Relaxed structures from a DFT study of AlH3Cl adsorbed on Co(0001)

They can include metastable forms and reference structures, such as a clean host or a free molecule. Learned potentials proposed many of the starting structures, and made any amorphous part.

A slab (AlClCo64H3, net moment 102.6 μB), relaxed in rev-vdW-DF2 with the first 32 atoms held:
69
Lattice="9.913 0 0 -4.9565 8.5849 0 0 0 22.5" pbc="T T F"
Co 0 1.431 6
Co 2.478 1.431 6
Co 4.957 1.431 6
Co 7.435 1.431 6
Co -1.239 3.577 6
Co 1.239 3.577 6
Co 3.717 3.577 6
Co 6.196 3.577 6
Co -2.478 5.723 6
Co 0 5.723 6
Co 2.478 5.723 6
Co 4.957 5.723 6
Co -3.717 7.87 6
Co -1.239 7.87 6
Co 1.239 7.87 6
Co 3.717 7.87 6
Co 1.239 0.715 8.001
Co 3.717 0.715 8.001
Co 6.196 0.715 8.001
Co 8.674 0.715 8.001
Co 0 2.862 8.001
Co 2.478 2.862 8.001
Co 4.957 2.862 8.001
Co 7.435 2.862 8.001
Co -1.239 5.008 8.001
Co 1.239 5.008 8.001
Co 3.717 5.008 8.001
Co 6.196 5.008 8.001
Co -2.478 7.154 8.001
Co 0 7.154 8.001
Co 2.478 7.154 8.001
Co 4.957 7.154 8.001
Co 0.004 1.429 10.038
Co 2.484 1.43 10.039
Co 4.964 1.432 10.03
Co 7.436 1.431 10.029
Co -1.239 3.576 10.029
Co 1.243 3.571 10.048
Co 3.726 3.577 10.03
Co -2.475 5.717 10.03
Co 0.004 5.721 10.039
Co 2.482 5.721 10.041
Co 4.961 5.716 10.03
Co -3.714 7.866 10.039
Co -1.24 7.87 10.047
Co 1.243 7.867 10.039
Co 3.724 7.869 10.048
Co 6.2 3.575 10.056
Co 1.242 0.714 11.97
Co 3.718 0.708 11.983
Co 6.198 0.704 11.965
Co 8.679 0.707 11.983
Co 4.907 2.83 12.013
Co 7.488 2.831 12.011
Co 0.01 2.862 11.983
Co 2.472 2.862 11.983
Co -1.228 5.011 11.965
Co 1.241 5.008 11.982
Co 3.712 5.011 11.966
Co 6.198 5.067 12.013
Co -2.472 7.158 11.983
Co 0.003 7.153 11.979
Co 2.479 7.152 11.982
Co 4.953 7.159 11.983
H 4.578 2.589 13.511
H 7.827 2.636 13.517
H 6.244 5.474 13.511
Al 6.195 3.578 13.873
Cl 6.186 3.586 15.977

A slab (AlClCo64H3, net moment 102.7 μB), relaxed in rev-vdW-DF2 with the first 32 atoms held:
69
Lattice="9.913 0 0 -4.9565 8.5849 0 0 0 22.5" pbc="T T F"
Co 0 1.431 6
Co 2.478 1.431 6
Co 4.957 1.431 6
Co 7.435 1.431 6
Co -1.239 3.577 6
Co 1.239 3.577 6
Co 3.717 3.577 6
Co 6.196 3.577 6
Co -2.478 5.723 6
Co 0 5.723 6
Co 2.478 5.723 6
Co 4.957 5.723 6
Co -3.717 7.87 6
Co -1.239 7.87 6
Co 1.239 7.87 6
Co 3.717 7.87 6
Co 1.239 0.715 8.001
Co 3.717 0.715 8.001
Co 6.196 0.715 8.001
Co 8.674 0.715 8.001
Co 0 2.862 8.001
Co 2.478 2.862 8.001
Co 4.957 2.862 8.001
Co 7.435 2.862 8.001
Co -1.239 5.008 8.001
Co 1.239 5.008 8.001
Co 3.717 5.008 8.001
Co 6.196 5.008 8.001
Co -2.478 7.154 8.001
Co 0 7.154 8.001
Co 2.478 7.154 8.001
Co 4.957 7.154 8.001
Co 0.004 1.428 10.036
Co 2.483 1.431 10.039
Co 4.961 1.429 10.027
Co 7.439 1.429 10.039
Co -1.236 3.575 10.039
Co 1.245 3.575 10.04
Co 3.732 3.581 10.039
Co 6.19 3.581 10.037
Co -2.474 5.721 10.027
Co 0.004 5.719 10.047
Co 2.483 5.72 10.028
Co 4.96 5.708 10.039
Co -3.715 7.866 10.039
Co -1.238 7.869 10.046
Co 1.245 7.868 10.048
Co 3.722 7.865 10.04
Co 1.24 0.715 11.974
Co 3.716 0.708 11.982
Co 6.202 0.708 11.984
Co 8.678 0.715 11.975
Co 4.958 2.806 12.004
Co 0.002 2.858 11.975
Co 2.468 2.855 11.975
Co 7.448 2.854 11.972
Co -1.229 5.006 11.984
Co 1.233 5.007 11.983
Co 3.673 5.034 12.005
Co 6.245 5.034 12.004
Co -2.473 7.159 11.982
Co 0.002 7.153 11.982
Co 2.476 7.16 11.984
Co 4.958 7.166 11.975
H 4.943 2.397 13.505
H 3.342 5.23 13.514
H 6.589 5.249 13.507
Al 4.966 4.287 13.873
Cl 4.972 4.278 15.977
